Relaxed structures: P6/mmm CoSn(0001) on Fm-3m PtIn2(111)

3 cells of CoSn(0001) on 4 of PtIn2(111), with [01-10] along [10-1]; the film is strained by −0.3% and −0.3% in the plane and +0.2% along its normal. The learned potential PET-MAD placed the film on the substrate, for up to three pairs of terminations. DFT then relaxed up to 6 Å on each side of the interface, with the rest of the substrate held and the rest of the film rigid, and the same atoms of each slab alone.

The interface (27 Co, 32 In, 16 Pt and 27 Sn atoms), relaxed in r2SCAN+rVV10:
102
Lattice="9.0322 0 0 -4.5161 7.8221 0 0 0 38.4" pbc="T T F"
In 0.005 2.608 6.655
In 4.521 2.608 6.655
In -2.253 6.519 6.655
In 2.264 6.519 6.655
Pt 0.005 0 7.49
Pt 4.522 0 7.49
Pt -2.253 3.911 7.49
Pt 2.264 3.911 7.49
In 2.263 1.305 8.416
In 6.779 1.305 8.416
In 0.005 5.216 8.416
In 4.521 5.216 8.416
In 0.003 0.002 10.257
In 4.519 0.002 10.257
In -2.255 3.913 10.257
In 2.261 3.913 10.257
Pt 2.258 1.304 11.173
Pt 6.774 1.304 11.173
Pt 0 5.215 11.173
Pt 4.516 5.215 11.173
In 0 2.607 12.095
In 4.516 2.607 12.095
In -2.258 6.519 12.095
In 2.258 6.519 12.095
In 2.258 1.304 13.938
In 6.774 1.304 13.938
In 0 5.215 13.938
In 4.516 5.215 13.938
Pt -0.004 2.61 14.837
Pt -2.276 6.52 14.841
Pt 2.251 6.533 14.842
Pt 4.504 2.614 14.855
In 4.491 0.009 15.814
In 2.238 3.929 15.815
In 6.754 3.917 15.816
In 9.014 0.013 15.868
In -0.007 2.603 17.554
In 4.519 2.605 17.583
In -2.251 6.523 17.558
In 2.271 6.515 17.557
Pt 4.375 0.007 18.62
Pt -2.185 3.791 18.624
Pt 2.329 4.036 18.623
Pt -4.515 7.821 18.743
In 6.663 1.128 19.125
In 2.14 1.494 19.128
In 4.723 5.218 19.122
In -0.009 5.223 19.263
Co 7.579 0.018 21.306
Co 0.735 1.239 21.31
Co 5.237 1.328 21.305
Co 3.048 2.609 21.305
Sn -1.463 2.666 21.3
Co 0.805 3.835 21.287
Co 5.256 3.868 21.302
Co -1.599 5.191 21.297
Sn 2.923 5.217 21.287
Co 5.211 6.544 21.31
Co 0.777 6.595 21.305
Sn -1.48 7.742 21.293
Sn 1.519 2.574 23.349
Sn -0.004 5.207 23.303
Sn 6.033 0.025 23.353
Sn 4.513 2.6 23.383
Sn 5.987 5.208 23.355
Sn 4.513 7.816 23.387
Co 3.003 2.606 25.448
Sn 7.527 2.605 25.43
Co 0.752 3.909 25.424
Co 5.271 3.908 25.447
Co -1.504 5.204 25.428
Sn 3.004 5.209 25.427
Co 0.746 6.511 25.425
Sn -1.504 7.813 25.429
Co 0.755 1.301 25.45
Co 5.266 1.293 25.451
Co 5.268 6.511 25.452
Co 3.005 7.818 25.452
Sn 1.502 2.602 27.534
Sn 4.514 2.6 27.532
Sn -0.002 5.208 27.532
Sn 6.018 5.209 27.534
Sn 1.502 7.817 27.534
Sn 4.515 7.815 27.532
Co 0.747 1.297 29.617
Co 5.26 1.296 29.618
Co 3.008 2.604 29.616
Co 0.744 3.904 29.618
Co 5.263 3.905 29.617
Co -1.508 5.211 29.616
Co 0.747 6.512 29.617
Co 5.26 6.511 29.618
Co 3.008 7.818 29.616
Sn 7.519 2.601 29.656
Sn 3.003 5.208 29.656
Sn -1.513 7.816 29.656
Sn 1.501 2.602 31.757
Sn 4.513 2.601 31.762
Sn -0.003 5.208 31.762
Sn 6.018 5.21 31.757
Sn 1.501 7.817 31.757
Sn 4.513 7.815 31.762

The strained slab of P6/mmm CoSn(0001) alone (27 Co and 27 Sn atoms), relaxed in r2SCAN+rVV10:
54
Lattice="9.0322 0 0 -4.5161 7.8221 0 0 0 24" pbc="T T F"
Sn 2.996 0.003 6.576
Sn 7.513 2.61 6.576
Sn 2.996 5.218 6.575
Co 7.532 0.001 6.931
Co 0.74 1.305 6.933
Co 5.267 1.29 6.931
Co 3.017 2.608 6.931
Co 0.749 3.9 6.932
Co 5.256 3.913 6.933
Co -1.498 5.215 6.932
Co 0.74 6.52 6.933
Co 5.267 6.506 6.931
Sn 1.508 2.601 8.949
Sn 4.518 2.6 8.95
Sn 6.024 5.208 8.949
Sn 1.508 7.816 8.949
Sn 4.518 7.815 8.95
Sn 0.002 5.208 8.951
Co 0.755 1.298 11.038
Co 5.271 1.297 11.041
Co 3.012 2.602 11.041
Sn 7.529 2.601 11.017
Co 0.755 3.904 11.041
Co 5.271 3.905 11.038
Co -1.504 5.209 11.042
Sn 3.013 5.209 11.017
Co 0.756 6.513 11.039
Co 5.271 6.512 11.041
Sn -1.503 7.816 11.017
Co 3.013 7.816 11.042
Sn 1.507 2.602 13.132
Sn 4.52 2.6 13.13
Sn 0.003 5.208 13.13
Sn 6.023 5.21 13.132
Sn -4.513 7.815 13.13
Sn 1.507 7.817 13.132
Co 0.752 1.298 15.215
Co 5.265 1.297 15.216
Co 3.013 2.604 15.214
Co 0.749 3.904 15.216
Co 5.268 3.905 15.215
Co -1.503 5.211 15.214
Co 0.752 6.512 15.215
Co 5.265 6.511 15.216
Co 3.013 7.819 15.214
Sn 7.524 2.601 15.254
Sn 3.008 5.208 15.254
Sn -1.508 7.816 15.254
Sn 1.506 2.603 17.355
Sn 4.518 2.601 17.36
Sn 0.002 5.208 17.36
Sn 6.022 5.21 17.355
Sn 1.506 7.817 17.355
Sn 4.518 7.816 17.36

The interface (27 Co, 32 In, 16 Pt and 27 Sn atoms), relaxed in r2SCAN+rVV10:
102
Lattice="9.0322 0 0 -4.5161 7.8221 0 0 0 40.32" pbc="T T F"
In 0.005 2.608 7.001
In 4.521 2.608 7.001
In -2.253 6.519 7.001
In 2.264 6.519 7.001
Pt 0.005 0 7.836
Pt 4.522 0 7.836
Pt -2.253 3.911 7.836
Pt 2.264 3.911 7.836
In 2.263 1.305 8.762
In 6.779 1.305 8.762
In 0.005 5.216 8.762
In 4.521 5.216 8.762
In 0.003 0.002 10.602
In 4.519 0.002 10.602
In -2.255 3.913 10.602
In 2.261 3.913 10.602
Pt 2.258 1.304 11.518
Pt 6.774 1.304 11.518
Pt 0 5.215 11.518
Pt 4.516 5.215 11.518
In 0 2.607 12.44
In 4.516 2.607 12.44
In -2.258 6.519 12.44
In 2.258 6.519 12.44
In 2.258 1.304 14.284
In 6.774 1.304 14.284
In 0 5.215 14.284
In 4.516 5.215 14.284
Pt -0.013 2.599 15.196
Pt 4.504 2.614 15.183
Pt -2.284 6.54 15.193
Pt 2.261 6.525 15.199
In 4.5 0.028 16.096
In 9.005 0.014 16.117
In 2.244 3.911 16.102
In 6.737 3.924 16.095
In -0.047 2.416 17.941
In -2.405 6.655 17.941
In 2.468 6.562 17.953
In 4.518 2.6 18.103
Pt 2.203 3.889 18.766
Pt -2.256 3.953 18.762
Pt 0.044 7.788 18.763
Pt 0.012 0.01 19.131
In -0.015 5.217 19.279
In 2.884 0.008 20.884
In 7.559 2.47 20.881
In 3.098 5.281 20.889
Sn 6.058 0.011 20.966
Sn 1.508 2.539 20.96
Sn 5.981 5.215 20.97
Co 0.002 2.602 23.037
Sn 4.516 2.588 22.979
Co 2.266 3.899 23.047
Co 6.783 3.877 23.048
Sn 0.002 5.195 22.955
Co -2.247 6.488 23.042
Co 2.243 6.497 23.037
Co -0.012 7.806 23.046
Sn 4.518 7.802 22.992
Co 2.278 1.295 23.055
Co 6.756 1.293 23.055
Co 4.518 5.174 23.058
Sn 1.508 2.591 25.118
Sn 7.533 2.582 25.117
Sn 3.011 5.2 25.113
Sn 6.026 5.189 25.12
Sn -1.51 7.797 25.115
Sn 1.5 7.799 25.12
Co 2.256 1.281 27.213
Co 6.773 1.281 27.213
Co 0.001 2.585 27.213
Sn 4.514 2.585 27.212
Co 2.256 3.889 27.213
Co 6.773 3.888 27.213
Sn -0.002 5.192 27.212
Co 4.517 5.192 27.213
Co -2.26 6.496 27.213
Co 2.257 6.495 27.213
Co 0.001 7.8 27.213
Sn 4.514 7.8 27.212
Sn 1.507 2.586 29.254
Sn 7.528 2.586 29.347
Sn 3.012 5.194 29.347
Sn 6.023 5.193 29.254
Sn -1.505 7.801 29.347
Sn 1.507 7.8 29.254
Co 6.733 1.218 31.362
Co 2.221 1.343 31.363
Co 0.075 2.586 31.362
Co 2.217 3.825 31.362
Co 6.737 3.95 31.363
Co 4.591 5.194 31.362
Co -2.299 6.432 31.362
Co 2.221 6.557 31.363
Co 0.075 7.801 31.362
Sn 4.513 2.586 31.582
Sn -0.003 5.194 31.582
Sn 4.513 7.801 31.582
Sn 7.528 2.584 33.356
Sn 3.012 5.191 33.356
Sn -1.504 7.799 33.356

The strained slab of P6/mmm CoSn(0001) alone (27 Co and 27 Sn atoms), relaxed in r2SCAN+rVV10:
54
Lattice="9.0322 0 0 -4.5161 7.8221 0 0 0 25.6" pbc="T T F"
Sn 1.519 2.578 6.672
Sn 6.035 5.185 6.672
Sn 1.519 7.792 6.672
Sn 4.53 2.579 8.416
Sn 0.014 5.186 8.416
Sn 4.53 7.793 8.416
Co 2.317 1.195 8.649
Co -0.078 2.578 8.649
Co 6.833 3.802 8.649
Co 4.438 5.185 8.649
Co 2.317 6.41 8.649
Co -0.078 7.792 8.649
Co 6.832 1.351 8.654
Co 2.316 3.959 8.654
Co -2.2 6.567 8.655
Sn 1.519 2.578 10.666
Sn 6.035 5.185 10.666
Sn 1.519 7.793 10.666
Sn 7.54 2.578 10.762
Sn 3.024 5.185 10.762
Sn -1.492 7.793 10.762
Co 2.269 1.273 12.801
Co 6.785 1.274 12.8
Co 0.014 2.578 12.801
Sn 4.527 2.578 12.8
Co 2.269 3.881 12.8
Co 6.785 3.881 12.801
Sn 0.011 5.185 12.8
Co 4.53 5.185 12.801
Co -2.247 6.489 12.8
Co 2.269 6.488 12.801
Co 0.014 7.793 12.801
Sn 4.527 7.792 12.8
Sn 1.52 2.578 14.842
Sn 6.036 5.186 14.842
Sn 1.52 7.793 14.842
Sn 7.54 2.579 14.935
Sn 3.024 5.186 14.935
Sn -1.492 7.794 14.935
Co 6.746 1.21 16.95
Co 0.087 2.579 16.95
Co 2.23 3.818 16.95
Co 4.603 5.186 16.95
Co -2.286 6.425 16.95
Co 0.087 7.794 16.95
Co 2.233 1.335 16.951
Co 6.749 3.943 16.951
Co 2.233 6.55 16.951
Sn 4.526 2.579 17.17
Sn 0.01 5.186 17.17
Sn 4.526 7.794 17.17
Sn 7.541 2.577 18.944
Sn 3.025 5.184 18.944
Sn -1.491 7.791 18.944

The interface (27 Co, 32 In, 16 Pt and 27 Sn atoms), relaxed in r2SCAN+rVV10:
102
Lattice="9.0322 0 0 -4.5161 7.8221 0 0 0 40.32" pbc="T T F"
In 0.005 2.608 7.442
In 4.521 2.608 7.442
In -2.253 6.519 7.442
In 2.264 6.519 7.442
Pt 0.005 0 8.277
Pt 4.522 0 8.277
Pt -2.253 3.911 8.277
Pt 2.264 3.911 8.277
In 2.263 1.305 9.203
In 6.779 1.305 9.203
In 0.005 5.216 9.203
In 4.521 5.216 9.203
In 0.003 0.002 11.043
In 4.519 0.002 11.043
In -2.255 3.913 11.043
In 2.261 3.913 11.043
Pt 2.258 1.304 11.959
Pt 6.774 1.304 11.959
Pt 0 5.215 11.959
Pt 4.516 5.215 11.959
In 0 2.607 12.881
In 4.516 2.607 12.881
In -2.258 6.519 12.881
In 2.258 6.519 12.881
In 2.258 1.304 14.725
In 6.774 1.304 14.725
In 0 5.215 14.725
In 4.516 5.215 14.725
Pt 4.51 2.647 15.626
Pt -2.296 6.504 15.626
Pt 2.287 6.502 15.624
Pt -0.005 2.61 15.712
In 4.506 0.006 16.309
In -0.018 0.032 16.649
In -2.249 3.906 16.639
In 2.222 3.91 16.649
In 4.5 2.773 18.347
In -2.409 6.449 18.346
In 2.382 6.446 18.345
In -0.016 2.617 18.505
Pt 4.502 0.008 18.92
Pt 6.732 3.936 19.642
In 2.339 1.257 19.746
Pt 2.293 3.942 19.659
Pt 4.507 7.777 19.654
In 6.662 1.251 19.751
In -0.011 5.338 19.751
In 4.518 5.216 20.378
Sn 3.029 2.648 22.23
Sn 5.995 2.654 22.229
Sn -1.557 5.218 22.23
Sn 1.55 5.214 22.225
Sn -3.035 7.789 22.231
Sn 3.035 7.787 22.225
Co -0.003 0.026 24.315
Sn 4.515 0.003 24.292
Co 2.25 1.311 24.31
Co 6.784 1.313 24.308
Sn -0.002 2.611 24.283
Co 4.513 2.607 24.323
Co -2.244 3.905 24.319
Co 2.236 3.903 24.315
Co -0.001 5.205 24.308
Sn 4.513 5.218 24.315
Co -2.258 6.525 24.324
Co 2.254 6.523 24.318
Sn 1.505 0.003 26.393
Sn 7.523 0.005 26.393
Sn 3.01 2.609 26.394
Sn 6.018 2.608 26.393
Sn -1.506 5.221 26.394
Sn 1.502 5.219 26.393
Co -0.001 0.004 28.489
Sn 4.512 0.004 28.488
Co 2.255 1.307 28.488
Co 6.771 1.307 28.489
Sn -0.004 2.611 28.488
Co 4.515 2.611 28.489
Co 2.255 3.914 28.489
Co 6.771 3.915 28.488
Co -0.001 5.219 28.489
Sn 4.512 5.218 28.488
Co -2.262 6.521 28.489
Co 2.255 6.522 28.488
Sn 1.505 0.004 30.577
Sn 7.525 0.004 30.578
Sn 3.009 2.612 30.578
Sn 6.021 2.611 30.577
Sn -1.507 5.219 30.578
Sn 1.505 5.219 30.577
Co 0 0.007 32.594
Co 2.25 1.307 32.593
Co 6.773 1.307 32.593
Co 4.516 2.615 32.594
Co 2.256 3.914 32.593
Co 6.766 3.914 32.593
Co 0 5.222 32.594
Co -2.26 6.522 32.593
Co 2.25 6.522 32.593
Sn 4.513 0.008 32.892
Sn -0.003 2.615 32.892
Sn 4.513 5.223 32.892

The strained slab of P6/mmm CoSn(0001) alone (27 Co and 27 Sn atoms), relaxed in r2SCAN+rVV10:
54
Lattice="9.0322 0 0 -4.5161 7.8221 0 0 0 24" pbc="T T F"
Sn 1.504 0.004 6.641
Sn 7.525 0.005 6.641
Sn 3.009 2.612 6.641
Sn 6.02 2.612 6.641
Sn -1.507 5.22 6.641
Sn 1.504 5.219 6.641
Sn 4.514 0.004 8.729
Sn -0.002 2.612 8.729
Sn 4.514 5.219 8.729
Co -0.002 0.004 8.782
Co 2.256 1.308 8.783
Co 6.773 1.308 8.782
Co 4.514 2.612 8.782
Co -2.26 3.916 8.783
Co 2.256 3.916 8.782
Co -0.002 5.219 8.782
Co -2.26 6.523 8.782
Co 2.256 6.523 8.783
Sn 1.503 0.003 10.859
Sn 7.526 0.006 10.86
Sn 3.01 2.613 10.86
Sn 6.019 2.61 10.859
Sn -1.506 5.221 10.86
Sn 1.503 5.217 10.859
Co -0.001 0.004 12.954
Sn 4.513 0.004 12.953
Co 2.255 1.308 12.954
Co 6.771 1.307 12.955
Sn -0.004 2.612 12.953
Co 4.515 2.612 12.954
Co -2.261 3.915 12.954
Co 2.255 3.915 12.955
Co -0.001 5.219 12.954
Sn 4.513 5.219 12.953
Co -2.261 6.522 12.955
Co 2.255 6.523 12.954
Sn 1.505 0.004 15.043
Sn 7.525 0.005 15.044
Sn 3.009 2.612 15.044
Sn 6.021 2.612 15.043
Sn -1.507 5.22 15.044
Sn 1.505 5.219 15.043
Co 0 0.008 17.06
Co 2.25 1.308 17.059
Co 6.773 1.308 17.059
Co 4.516 2.615 17.06
Co 2.257 3.915 17.059
Co 6.766 3.915 17.059
Co 0 5.223 17.06
Co -2.259 6.522 17.059
Co 2.25 6.522 17.059
Sn 4.513 0.008 17.358
Sn -0.003 2.616 17.358
Sn 4.513 5.223 17.358
